Relaxed crystal structures

Sr2BiScO6 (P21/c), relaxed in HSE06:
{"group": "P2_1/c", "cell": {"a": 5.766, "b": 5.812, "c": 10, "beta": 125.19}, "sites": [["Sr", "4e", 0.2574, 0.0327, 0.7501], ["Bi", "2a", 0, 0, 0], ["Sc", "2d", 0.5, 0, 0.5], ["O", "4e", 0.1752, 0.019, 0.2489], ["O", "4e", 0.2514, 0.7154, 0.0391], ["O", "4e", 0.3235, 0.2136, 0.0388]]}

BaSr16Bi7Sc7WO48 (P-1), relaxed in HSE06:
{"group": "P-1", "cell": {"a": 11.582, "b": 11.718, "c": 8.227, "alpha": 90.11, "beta": 90.01, "gamma": 90.09}, "sites": [["Ba", "1b", 0, 0, 0.5], ["Sc", "1f", 0.5, 0, 0.5], ["Sc", "1g", 0, 0.5, 0.5], ["Sc", "1h", 0.5, 0.5, 0.5], ["Sc", "2i", 0.2504, 0.2514, 0.0017], ["Sc", "2i", 0.7489, 0.251, -0.0017], ["W", "1a", 0, 0, 0], ["Bi", "1d", 0.5, 0, 0], ["Bi", "1c", 0, 0.5, 0], ["Bi", "1e", 0.5, 0.5, 0], ["Bi", "2i", 0.2561, 0.2546, 0.4965], ["Bi", "2i", 0.7452, 0.2567, 0.5013], ["Sr", "2i", 0.2637, 0.0189, 0.749], ["Sr", "2i", 0.7485, 0.0231, 0.7569], ["Sr", "2i", 0.2524, 0.5178, 0.7496], ["Sr", "2i", 0.7527, 0.5131, 0.7531], ["Sr", "2i", 1.0008, 0.2719, 0.7541], ["Sr", "2i", 0.4933, 0.2691, 0.7531], ["Sr", "2i", 0.9972, 0.7617, 0.7519], ["Sr", "2i", 0.4956, 0.7669, 0.7504], ["O", "2i", 0.9441, 0.0201, 0.2104], ["O", "2i", 0.4689, 0.0099, 0.2477], ["O", "2i", 0.9662, 0.507, 0.2472], ["O", "2i", 0.4624, 0.5098, 0.248], ["O", "2i", 0.2926, 0.2732, 0.2459], ["O", "2i", 0.7838, 0.2593, 0.2481], ["O", "2i", 0.2931, 0.7504, 0.2477], ["O", "2i", 0.7833, 0.7633, 0.2516], ["O", "2i", 0.1074, 0.359, 0.0349], ["O", "2i", 0.6073, 0.3591, 0.0407], ["O", "2i", 0.1005, 0.8715, 0.0609], ["O", "2i", 0.6094, 0.8604, 0.0343], ["O", "2i", 0.1681, 0.114, 0.4382], ["O", "2i", 0.6468, 0.1063, 0.4664], ["O", "2i", 0.1525, 0.5955, 0.4704], ["O", "2i", 0.644, 0.6036, 0.4567], ["O", "2i", 0.1268, 0.1065, 0.0439], ["O", "2i", 0.6434, 0.1062, 0.0328], ["O", "2i", 0.1387, 0.6109, 0.0375], ["O", "2i", 0.6412, 0.6074, 0.0445], ["O", "2i", 0.1049, 0.3532, 0.4677], ["O", "2i", 0.6025, 0.3565, 0.4578], ["O", "2i", 0.113, 0.8323, 0.4496], ["O", "2i", 0.5983, 0.8506, 0.4642]]}

Sr16AcBi8Sc7O48 (P-1), relaxed in HSE06:
{"group": "P-1", "cell": {"a": 11.608, "b": 11.738, "c": 8.238, "alpha": 90.09, "beta": 89.94, "gamma": 90.06}, "sites": [["Ac", "1b", 0, 0, 0.5], ["Sc", "1f", 0.5, 0, 0.5], ["Sc", "1g", 0, 0.5, 0.5], ["Sc", "1h", 0.5, 0.5, 0.5], ["Sc", "2i", 0.2499, 0.25, 0.0027], ["Sc", "2i", 0.7506, 0.25, -0.0031], ["Bi", "1a", 0, 0, 0], ["Bi", "1d", 0.5, 0, 0], ["Bi", "1c", 0, 0.5, 0], ["Bi", "1e", 0.5, 0.5, 0], ["Bi", "2i", 0.2554, 0.2546, 0.4975], ["Bi", "2i", 0.7454, 0.256, 0.5012], ["Sr", "2i", 0.268, 0.0208, 0.7511], ["Sr", "2i", 0.7446, 0.0221, 0.758], ["Sr", "2i", 0.2539, 0.5175, 0.7518], ["Sr", "2i", 0.7509, 0.5128, 0.7535], ["Sr", "2i", 0.9994, 0.276, 0.7529], ["Sr", "2i", 0.4932, 0.2705, 0.7528], ["Sr", "2i", 0.9991, 0.7554, 0.7583], ["Sr", "2i", 0.4952, 0.7651, 0.7517], ["O", "2i", 0.94, 0.0234, 0.2274], ["O", "2i", 0.4705, 0.011, 0.2484], ["O", "2i", 0.9658, 0.5039, 0.248], ["O", "2i", 0.4634, 0.5092, 0.2487], ["O", "2i", 0.2923, 0.2725, 0.2491], ["O", "2i", 0.7827, 0.2618, 0.25], ["O", "2i", 0.2938, 0.7501, 0.25], ["O", "2i", 0.7833, 0.7617, 0.2522], ["O", "2i", 0.1078, 0.3603, 0.0325], ["O", "2i", 0.6073, 0.3595, 0.0389], ["O", "2i", 0.1072, 0.8588, 0.0619], ["O", "2i", 0.6066, 0.859, 0.0346], ["O", "2i", 0.1652, 0.1113, 0.4458], ["O", "2i", 0.6471, 0.1063, 0.4673], ["O", "2i", 0.1498, 0.5989, 0.466], ["O", "2i", 0.6441, 0.6037, 0.4567], ["O", "2i", 0.1395, 0.112, 0.0508], ["O", "2i", 0.643, 0.1058, 0.0313], ["O", "2i", 0.1391, 0.609, 0.0375], ["O", "2i", 0.6407, 0.6071, 0.0421], ["O", "2i", 0.105, 0.3531, 0.4674], ["O", "2i", 0.6032, 0.3568, 0.4586], ["O", "2i", 0.112, 0.8367, 0.4497], ["O", "2i", 0.6, 0.8515, 0.4638]]}

Sr16AcBi8Sc7O48 (P-1), relaxed in r2SCAN:
{"group": "P-1", "cell": {"a": 11.644, "b": 11.769, "c": 8.26, "alpha": 90.07, "beta": 89.93, "gamma": 90.06}, "sites": [["Ac", "1b", 0, 0, 0.5], ["Sc", "1f", 0.5, 0, 0.5], ["Sc", "1g", 0, 0.5, 0.5], ["Sc", "1h", 0.5, 0.5, 0.5], ["Sc", "2i", 0.25, 0.2499, 0.0025], ["Sc", "2i", 0.7507, 0.2498, -0.0029], ["Bi", "1a", 0, 0, 0], ["Bi", "1d", 0.5, 0, 0], ["Bi", "1c", 0, 0.5, 0], ["Bi", "1e", 0.5, 0.5, 0], ["Bi", "2i", 0.2555, 0.2547, 0.4974], ["Bi", "2i", 0.7453, 0.256, 0.5013], ["Sr", "2i", 0.2682, 0.0212, 0.7509], ["Sr", "2i", 0.7445, 0.0226, 0.7578], ["Sr", "2i", 0.2538, 0.5177, 0.7522], ["Sr", "2i", 0.751, 0.513, 0.7539], ["Sr", "2i", 0.9995, 0.2766, 0.7525], ["Sr", "2i", 0.4931, 0.2708, 0.7527], ["Sr", "2i", 0.9992, 0.7555, 0.7584], ["Sr", "2i", 0.4951, 0.7656, 0.7519], ["O", "2i", 0.9391, 0.0241, 0.228], ["O", "2i", 0.4702, 0.0109, 0.2494], ["O", "2i", 0.9654, 0.5034, 0.249], ["O", "2i", 0.4631, 0.5092, 0.2498], ["O", "2i", 0.2926, 0.2726, 0.248], ["O", "2i", 0.7831, 0.2616, 0.2491], ["O", "2i", 0.2942, 0.75, 0.2489], ["O", "2i", 0.7836, 0.7617, 0.2511], ["O", "2i", 0.108, 0.3596, 0.0325], ["O", "2i", 0.6077, 0.3588, 0.0394], ["O", "2i", 0.1072, 0.8578, 0.0622], ["O", "2i", 0.6065, 0.858, 0.0349], ["O", "2i", 0.1653, 0.1106, 0.4456], ["O", "2i", 0.6469, 0.1055, 0.4672], ["O", "2i", 0.1493, 0.5984, 0.4655], ["O", "2i", 0.6441, 0.6027, 0.4564], ["O", "2i", 0.1404, 0.112, 0.0516], ["O", "2i", 0.6438, 0.106, 0.0321], ["O", "2i", 0.1399, 0.609, 0.038], ["O", "2i", 0.6415, 0.6074, 0.0426], ["O", "2i", 0.1041, 0.3531, 0.4672], ["O", "2i", 0.6023, 0.3569, 0.458], ["O", "2i", 0.1117, 0.8371, 0.4485], ["O", "2i", 0.5993, 0.8516, 0.4636]]}

KSr16Bi7Sc7IO48 (P-1), relaxed in HSE06:
{"group": "P-1", "cell": {"a": 11.57, "b": 11.709, "c": 8.203, "alpha": 90, "beta": 90.08, "gamma": 90.03}, "sites": [["K", "1b", 0, 0, 0.5], ["Sc", "1f", 0.5, 0, 0.5], ["Sc", "1g", 0, 0.5, 0.5], ["Sc", "1h", 0.5, 0.5, 0.5], ["Sc", "2i", 0.2525, 0.2552, -0.0002], ["Sc", "2i", 0.7455, 0.2533, 1.0014], ["I", "1a", 0, 0, 0], ["Bi", "1d", 0.5, 0, 0], ["Bi", "1c", 0, 0.5, 0], ["Bi", "1e", 0.5, 0.5, 0], ["Bi", "2i", 0.2557, 0.2537, 0.4974], ["Bi", "2i", 0.7466, 0.2557, 0.5008], ["Sr", "2i", 0.26, 0.0196, 0.7429], ["Sr", "2i", 0.7528, 0.023, 0.7445], ["Sr", "2i", 0.2508, 0.5169, 0.7473], ["Sr", "2i", 0.7549, 0.5146, 0.7511], ["Sr", "2i", 1.0007, 0.2693, 0.7474], ["Sr", "2i", 0.4953, 0.2673, 0.7521], ["Sr", "2i", 0.9963, 0.7675, 0.7383], ["Sr", "2i", 0.4959, 0.7691, 0.7481], ["O", "2i", 0.9513, 0.0137, 0.2108], ["O", "2i", 0.4653, 0.0091, 0.2479], ["O", "2i", 0.9656, 0.5099, 0.2475], ["O", "2i", 0.4617, 0.5105, 0.2473], ["O", "2i", 0.2916, 0.2699, 0.2457], ["O", "2i", 0.7846, 0.2603, 0.2478], ["O", "2i", 0.2903, 0.7534, 0.2464], ["O", "2i", 0.7831, 0.7601, 0.2492], ["O", "2i", 0.1067, 0.358, 0.0393], ["O", "2i", 0.6055, 0.3579, 0.0418], ["O", "2i", 0.0955, 0.8731, 0.0554], ["O", "2i", 0.6095, 0.8598, 0.0368], ["O", "2i", 0.1646, 0.1142, 0.4488], ["O", "2i", 0.6452, 0.1069, 0.4647], ["O", "2i", 0.1509, 0.597, 0.4698], ["O", "2i", 0.6436, 0.6044, 0.4586], ["O", "2i", 0.1254, 0.1005, 0.046], ["O", "2i", 0.643, 0.1067, 0.0376], ["O", "2i", 0.1402, 0.6102, 0.038], ["O", "2i", 0.642, 0.6061, 0.0443], ["O", "2i", 0.1062, 0.3553, 0.4674], ["O", "2i", 0.6036, 0.3564, 0.4595], ["O", "2i", 0.1131, 0.8363, 0.4558], ["O", "2i", 0.5987, 0.8514, 0.463]]}

Sr16AcBi8Sc7O48 (P-1), relaxed in HSE06:
{"group": "P-1", "cell": {"a": 8.245, "b": 8.26, "c": 17.468, "alpha": 103.51, "beta": 76.67, "gamma": 89.38}, "sites": [["Ac", "1a", 0, 0, 0], ["Sc", "1e", 0.5, 0.5, 0], ["Sc", "2i", 0.7494, 0.2515, 0.5004], ["Sc", "2i", 0.3698, 0.1262, 0.2512], ["Sc", "2i", 0.8738, 0.6297, 0.2523], ["Bi", "1d", 0.5, 0, 0], ["Bi", "1c", 0, 0.5, 0], ["Bi", "2i", 0.25, 0.2515, 0.4998], ["Bi", "2i", 0.8707, 0.1254, 0.2558], ["Bi", "2i", 0.3722, 0.6287, 0.2535], ["Sr", "2i", 0.2149, 0.8151, 0.1291], ["Sr", "2i", 0.7011, 0.345, 0.1328], ["Sr", "2i", 0.205, 0.3427, 0.132], ["Sr", "2i", 0.6874, 0.8318, 0.1321], ["Sr", "2i", 0.9609, 0.0743, 0.6216], ["Sr", "2i", 0.4588, 0.574, 0.6244], ["Sr", "2i", 0.9511, 0.5837, 0.6241], ["Sr", "2i", 0.454, 0.0776, 0.621], ["O", "2i", 0.9624, 0.9971, 0.1389], ["O", "2i", 0.4574, 0.5298, 0.1279], ["O", "2i", 0.7144, 0.2659, 0.6244], ["O", "2i", 0.2202, 0.7606, 0.6223], ["O", "2i", 0.3691, 0.0795, 0.1254], ["O", "2i", 0.8931, 0.6024, 0.1267], ["O", "2i", 0.1429, 0.3433, 0.6228], ["O", "2i", 0.6407, 0.835, 0.6234], ["O", "2i", 0.2909, 0.931, 0.9642], ["O", "2i", 0.7582, 0.439, 0.9858], ["O", "2i", 0.0104, 0.2065, 0.4815], ["O", "2i", 0.5119, 0.7062, 0.4798], ["O", "2i", 0.9638, 0.7138, 0.9688], ["O", "2i", 0.459, 0.2421, 0.9832], ["O", "2i", 0.7253, 0.9896, 0.4826], ["O", "2i", 0.2265, 0.4893, 0.4792], ["O", "2i", 0.8245, 0.8899, 0.2808], ["O", "2i", 0.3313, 0.3874, 0.2679], ["O", "2i", 0.5867, 0.1336, 0.7658], ["O", "2i", 0.0849, 0.6371, 0.7681], ["O", "2i", 0.109, 0.1106, 0.2789], ["O", "2i", 0.6131, 0.6009, 0.2687], ["O", "2i", 0.8671, 0.3493, 0.7653], ["O", "2i", 0.3681, 0.8508, 0.7667]]}

Sr16AcBi7Sc7PaO48 (P-1), relaxed in HSE06:
{"group": "P-1", "cell": {"a": 11.633, "b": 11.773, "c": 8.248, "alpha": 90.07, "beta": 89.85, "gamma": 90.07}, "sites": [["Ac", "1b", 0, 0, 0.5], ["Sc", "1f", 0.5, 0, 0.5], ["Sc", "1g", 0, 0.5, 0.5], ["Sc", "1h", 0.5, 0.5, 0.5], ["Sc", "2i", 0.2506, 0.2507, 0.0043], ["Sc", "2i", 0.7506, 0.2505, -0.0056], ["Pa", "1a", 0, 0, 0], ["Bi", "1d", 0.5, 0, 0], ["Bi", "1c", 0, 0.5, 0], ["Bi", "1e", 0.5, 0.5, 0], ["Bi", "2i", 0.2555, 0.2548, 0.4977], ["Bi", "2i", 0.7454, 0.256, 0.501], ["Sr", "2i", 0.2716, 0.0215, 0.7496], ["Sr", "2i", 0.7409, 0.0232, 0.7542], ["Sr", "2i", 0.2546, 0.5179, 0.7526], ["Sr", "2i", 0.7497, 0.5116, 0.7527], ["Sr", "2i", 0.9986, 0.2795, 0.7509], ["Sr", "2i", 0.492, 0.2717, 0.7524], ["Sr", "2i", 0.9999, 0.7504, 0.7521], ["Sr", "2i", 0.495, 0.7643, 0.7524], ["O", "2i", 0.9323, 0.0289, 0.2303], ["O", "2i", 0.4727, 0.0116, 0.249], ["O", "2i", 0.9659, 0.5015, 0.2483], ["O", "2i", 0.4638, 0.5091, 0.2492], ["O", "2i", 0.2934, 0.2754, 0.2504], ["O", "2i", 0.7821, 0.2628, 0.2499], ["O", "2i", 0.2963, 0.7478, 0.2515], ["O", "2i", 0.7835, 0.7627, 0.2524], ["O", "2i", 0.1064, 0.3595, 0.0311], ["O", "2i", 0.6065, 0.3598, 0.0384], ["O", "2i", 0.1108, 0.8548, 0.0681], ["O", "2i", 0.6051, 0.8581, 0.0336], ["O", "2i", 0.1636, 0.1133, 0.4426], ["O", "2i", 0.6471, 0.1062, 0.4695], ["O", "2i", 0.1483, 0.6, 0.4654], ["O", "2i", 0.6437, 0.6042, 0.4551], ["O", "2i", 0.1436, 0.114, 0.0544], ["O", "2i", 0.6434, 0.105, 0.0291], ["O", "2i", 0.1402, 0.607, 0.0382], ["O", "2i", 0.6408, 0.6063, 0.0419], ["O", "2i", 0.1054, 0.3542, 0.4699], ["O", "2i", 0.6038, 0.3575, 0.4576], ["O", "2i", 0.1125, 0.8367, 0.4473], ["O", "2i", 0.6008, 0.8521, 0.4646]]}

Sr16AcBi7Sc7TaO48 (P-1), relaxed in HSE06:
{"group": "P-1", "cell": {"a": 11.584, "b": 11.703, "c": 8.23, "alpha": 90.06, "beta": 90, "gamma": 90.05}, "sites": [["Ac", "1b", 0, 0, 0.5], ["Sc", "1f", 0.5, 0, 0.5], ["Sc", "1g", 0, 0.5, 0.5], ["Sc", "1h", 0.5, 0.5, 0.5], ["Sc", "2i", 0.2492, 0.2491, 0.0022], ["Sc", "2i", 0.7514, 0.2491, -0.0024], ["Ta", "1a", 0, 0, 0], ["Bi", "1d", 0.5, 0, 0], ["Bi", "1c", 0, 0.5, 0], ["Bi", "1e", 0.5, 0.5, 0], ["Bi", "2i", 0.2552, 0.2543, 0.4973], ["Bi", "2i", 0.7455, 0.2555, 0.5017], ["Sr", "2i", 0.2632, 0.0184, 0.7533], ["Sr", "2i", 0.747, 0.0211, 0.7613], ["Sr", "2i", 0.2536, 0.5179, 0.7512], ["Sr", "2i", 0.7517, 0.5132, 0.7537], ["Sr", "2i", 0.9998, 0.2723, 0.7569], ["Sr", "2i", 0.4932, 0.2693, 0.7534], ["Sr", "2i", 0.9979, 0.7593, 0.7593], ["Sr", "2i", 0.4955, 0.7656, 0.7515], ["O", "2i", 0.9461, 0.019, 0.2222], ["O", "2i", 0.4692, 0.0102, 0.2479], ["O", "2i", 0.9657, 0.5059, 0.2476], ["O", "2i", 0.4629, 0.5094, 0.2486], ["O", "2i", 0.2914, 0.2711, 0.2479], ["O", "2i", 0.784, 0.2591, 0.2502], ["O", "2i", 0.293, 0.7512, 0.2489], ["O", "2i", 0.7839, 0.763, 0.2526], ["O", "2i", 0.1078, 0.3597, 0.0335], ["O", "2i", 0.6079, 0.3595, 0.0401], ["O", "2i", 0.1053, 0.8658, 0.0547], ["O", "2i", 0.6087, 0.8602, 0.0344], ["O", "2i", 0.1643, 0.1118, 0.4422], ["O", "2i", 0.6472, 0.1061, 0.466], ["O", "2i", 0.1508, 0.5984, 0.4673], ["O", "2i", 0.6444, 0.6035, 0.4571], ["O", "2i", 0.1323, 0.1093, 0.0429], ["O", "2i", 0.6425, 0.1065, 0.0322], ["O", "2i", 0.1386, 0.6103, 0.037], ["O", "2i", 0.6408, 0.6079, 0.0427], ["O", "2i", 0.1048, 0.3529, 0.4662], ["O", "2i", 0.603, 0.3564, 0.4581], ["O", "2i", 0.1121, 0.8372, 0.4473], ["O", "2i", 0.6, 0.8512, 0.4643]]}

Sr16AcBi7Sc7PaO48 (P1), relaxed in HSE06:
{"group": "P1", "cell": {"a": 11.612, "b": 11.774, "c": 8.238, "alpha": 90.07, "beta": 89.87, "gamma": 90.07}, "sites": [["Sr", "1a", 0, 0, 0.5], ["Sc", "1a", 0.4996, -0.0013, 0.5041], ["Sc", "1a", 0.0002, 0.4951, 0.5011], ["Sc", "1a", 0.4992, 0.4974, 0.5027], ["Sc", "1a", 0.2509, 0.2481, 0.0069], ["Sc", "1a", 0.7467, 0.7463, 1.0011], ["Sc", "1a", 0.75, 0.2481, 0.9982], ["Sc", "1a", 0.2507, 0.747, 0.0099], ["Pa", "1a", -0.0004, -0.0007, 0.004], ["Bi", "1a", 0.4999, -0.0021, 0.0022], ["Bi", "1a", -0.0001, 0.4961, 0.0047], ["Bi", "1a", 0.4991, 0.4978, 0.0038], ["Bi", "1a", 0.2548, 0.251, 0.5007], ["Bi", "1a", 0.7439, 0.7437, 0.5045], ["Bi", "1a", 0.7461, 0.2527, 0.504], ["Bi", "1a", 0.2541, 0.7427, 0.5013], ["Sr", "1a", 0.2651, 0.019, 0.7503], ["Sr", "1a", 0.7314, 0.9785, 0.2552], ["Sr", "1a", 0.7465, 0.0212, 0.7508], ["Sr", "1a", 0.2557, 0.9767, 0.2525], ["Sr", "1a", 0.2546, 0.5148, 0.7549], ["Sr", "1a", 0.745, 0.4785, 0.2511], ["Sr", "1a", 0.7481, 0.5071, 0.7546], ["Sr", "1a", 0.2486, 0.4835, 0.2516], ["Sr", "1a", 0.9974, 0.274, 0.7513], ["Sr", "1a", 0.0008, 0.7218, 0.2541], ["Sr", "1a", 0.4918, 0.269, 0.7555], ["Sr", "1a", 0.5073, 0.7272, 0.2513], ["Ac", "1a", 0.9973, 0.7547, 0.7493], ["Sr", "1a", 0.0013, 0.2391, 0.258], ["Sr", "1a", 0.4953, 0.7634, 0.7557], ["Sr", "1a", 0.5055, 0.2319, 0.2513], ["O", "1a", 0.9358, 0.0229, 0.233], ["O", "1a", 0.0596, 0.9683, 0.7711], ["O", "1a", 0.4702, 0.0087, 0.2517], ["O", "1a", 0.5313, 0.9855, 0.7541], ["O", "1a", 0.9645, 0.5027, 0.2517], ["O", "1a", 0.0337, 0.4983, 0.7552], ["O", "1a", 0.4621, 0.5084, 0.253], ["O", "1a", 0.5348, 0.4886, 0.7539], ["O", "1a", 0.2941, 0.2717, 0.2533], ["O", "1a", 0.7079, 0.7209, 0.7529], ["O", "1a", 0.7825, 0.2597, 0.2525], ["O", "1a", 0.215, 0.7354, 0.7548], ["O", "1a", 0.2951, 0.7488, 0.2548], ["O", "1a", 0.7034, 0.2511, 0.7517], ["O", "1a", 0.7832, 0.7606, 0.2553], ["O", "1a", 0.216, 0.2366, 0.7514], ["O", "1a", 0.1047, 0.3553, 0.0378], ["O", "1a", 0.8947, 0.6394, 0.9701], ["O", "1a", 0.6053, 0.3577, 0.0427], ["O", "1a", 0.3942, 0.6391, 0.9646], ["O", "1a", 0.1088, 0.8491, 0.0632], ["O", "1a", 0.8882, 0.1441, 0.9375], ["O", "1a", 0.6049, 0.8553, 0.0381], ["O", "1a", 0.3955, 0.1402, 0.9673], ["O", "1a", 0.1617, 0.1115, 0.4474], ["O", "1a", 0.8453, 0.8772, 0.5665], ["O", "1a", 0.6456, 0.1041, 0.471], ["O", "1a", 0.3533, 0.891, 0.5364], ["O", "1a", 0.148, 0.5981, 0.4708], ["O", "1a", 0.8525, 0.3969, 0.5376], ["O", "1a", 0.6432, 0.6027, 0.458], ["O", "1a", 0.3559, 0.3927, 0.5466], ["O", "1a", 0.1463, 0.1102, 0.0554], ["O", "1a", 0.8584, 0.8795, 0.9444], ["O", "1a", 0.6436, 0.1024, 0.0342], ["O", "1a", 0.3563, 0.8928, 0.9705], ["O", "1a", 0.1406, 0.6035, 0.0406], ["O", "1a", 0.8581, 0.3924, 0.9644], ["O", "1a", 0.6406, 0.6035, 0.0462], ["O", "1a", 0.3578, 0.3925, 0.962], ["O", "1a", 0.1058, 0.3528, 0.4715], ["O", "1a", 0.8943, 0.6416, 0.534], ["O", "1a", 0.6048, 0.3559, 0.4603], ["O", "1a", 0.395, 0.641, 0.5467], ["O", "1a", 0.1088, 0.8328, 0.4614], ["O", "1a", 0.8858, 0.1582, 0.5551], ["O", "1a", 0.6026, 0.8516, 0.4678], ["O", "1a", 0.399, 0.1447, 0.54]]}
